Relaxed point defects in SrNb4O6 (P4/mmm)

Each is one defect in a periodic cell, named by the atoms that it adds and removes. Nearby atoms may have rearranged, and its site needn't be the most stable one. Unless it was free, the lattice is the bulk crystal's, which may come from another functional.

One interstitial Sc atom (Nb40O60ScSr10), relaxed in r2SCAN with the lattice free:
111
Lattice="8.3669 -4.1842 0.0003 4.182 8.3657 -0.0001 0.0004 -0.0004 16.2547" pbc="T T T"
O 4.167 -2.074 0.001
O 2.075 0.018 0.001
O 6.26 0.016 0
O 4.167 2.11 0.001
O 6.262 -2.083 1.929
O 2.065 2.116 1.928
O 6.266 2.116 1.926
O 10.443 2.113 1.929
O 6.253 6.283 1.927
Sr 8.349 -4.161 2.024
Sr 4.168 0.014 2.028
Sr 8.349 0.014 2.027
Sr 4.17 4.2 2.021
Sr 8.354 4.203 2.03
O 2.066 0.015 3.826
O 6.272 0.019 3.844
O 10.444 0.024 3.846
O 4.168 2.12 3.826
O 8.353 6.276 3.843
O 8.347 -2.075 3.852
O 8.354 2.114 3.86
O 6.26 4.201 3.866
O 10.443 4.195 3.869
O 4.165 6.291 3.869
Nb 6.257 -2.072 4.033
Nb 2.071 2.113 4.033
Nb 6.257 2.107 4.026
Nb 10.444 2.106 4.03
Nb 6.263 6.293 4.028
Nb 2.047 -0.002 5.936
O 4.158 0.029 5.89
Nb 4.188 2.141 5.935
O 8.341 -4.169 6.028
Nb 8.325 -2.076 5.975
Nb 6.282 0.019 5.982
O 8.368 0.019 6.014
Nb 10.437 0.042 5.968
Nb 8.35 2.112 5.983
O 4.165 4.213 6.033
Nb 6.259 4.197 5.989
O 8.349 4.182 6.016
Nb 10.441 4.201 5.992
Nb 4.176 6.292 5.991
Nb 8.353 6.269 5.983
Nb 6.278 -2.098 8.125
O 8.34 -2.096 8.126
Nb 4.255 -0.076 8.123
O 2.053 0.036 8.125
O 6.481 0.021 8.125
O 10.433 0.052 8.126
O 4.158 2.131 8.125
Nb 6.291 2.126 8.125
O 8.368 2.147 8.126
Nb 10.44 2.107 8.125
Sc 2.027 2.167 8.126
O 6.243 4.191 8.126
O 10.46 4.181 8.126
O 8.337 6.065 8.125
O 4.159 6.289 8.126
Nb 6.239 6.268 8.125
O 8.342 -4.169 10.223
O 8.368 0.019 10.237
O 4.166 4.212 10.218
O 8.35 4.182 10.234
Nb 8.325 -2.076 10.277
Nb 2.047 -0.003 10.314
Nb 6.283 0.019 10.269
Nb 10.438 0.042 10.283
Nb 4.189 2.141 10.315
Nb 8.351 2.112 10.268
Nb 6.259 4.196 10.263
Nb 10.442 4.201 10.259
Nb 4.176 6.292 10.26
Nb 8.353 6.269 10.268
O 4.158 0.029 10.357
Nb 6.257 -2.072 12.219
Nb 2.071 2.112 12.218
Nb 6.257 2.106 12.225
Nb 10.444 2.106 12.221
Nb 6.263 6.292 12.223
O 8.347 -2.075 12.4
O 2.066 0.015 12.423
O 6.272 0.018 12.406
O 10.445 0.023 12.405
O 4.168 2.119 12.424
O 8.354 2.114 12.391
O 6.26 4.2 12.386
O 10.444 4.195 12.383
O 4.165 6.29 12.382
O 8.353 6.276 12.407
Sr 8.35 -4.162 14.228
Sr 4.167 0.015 14.223
Sr 8.35 0.014 14.225
Sr 4.169 4.199 14.23
Sr 8.355 4.203 14.222
O 6.257 -2.081 14.323
O 2.071 2.111 14.322
O 6.263 2.11 14.325
O 10.444 2.114 14.321
O 6.257 6.288 14.324
O 8.349 -2.075 16.25
Nb 6.259 -2.075 16.253
O 10.446 0.019 16.251
Nb 2.077 2.11 16.253
Nb 6.263 2.109 16.253
O 8.353 2.107 16.251
Nb 10.443 2.109 16.252
O 6.259 4.2 16.25
O 10.441 4.199 16.252
O 4.166 6.293 16.252
Nb 6.257 6.29 16.253
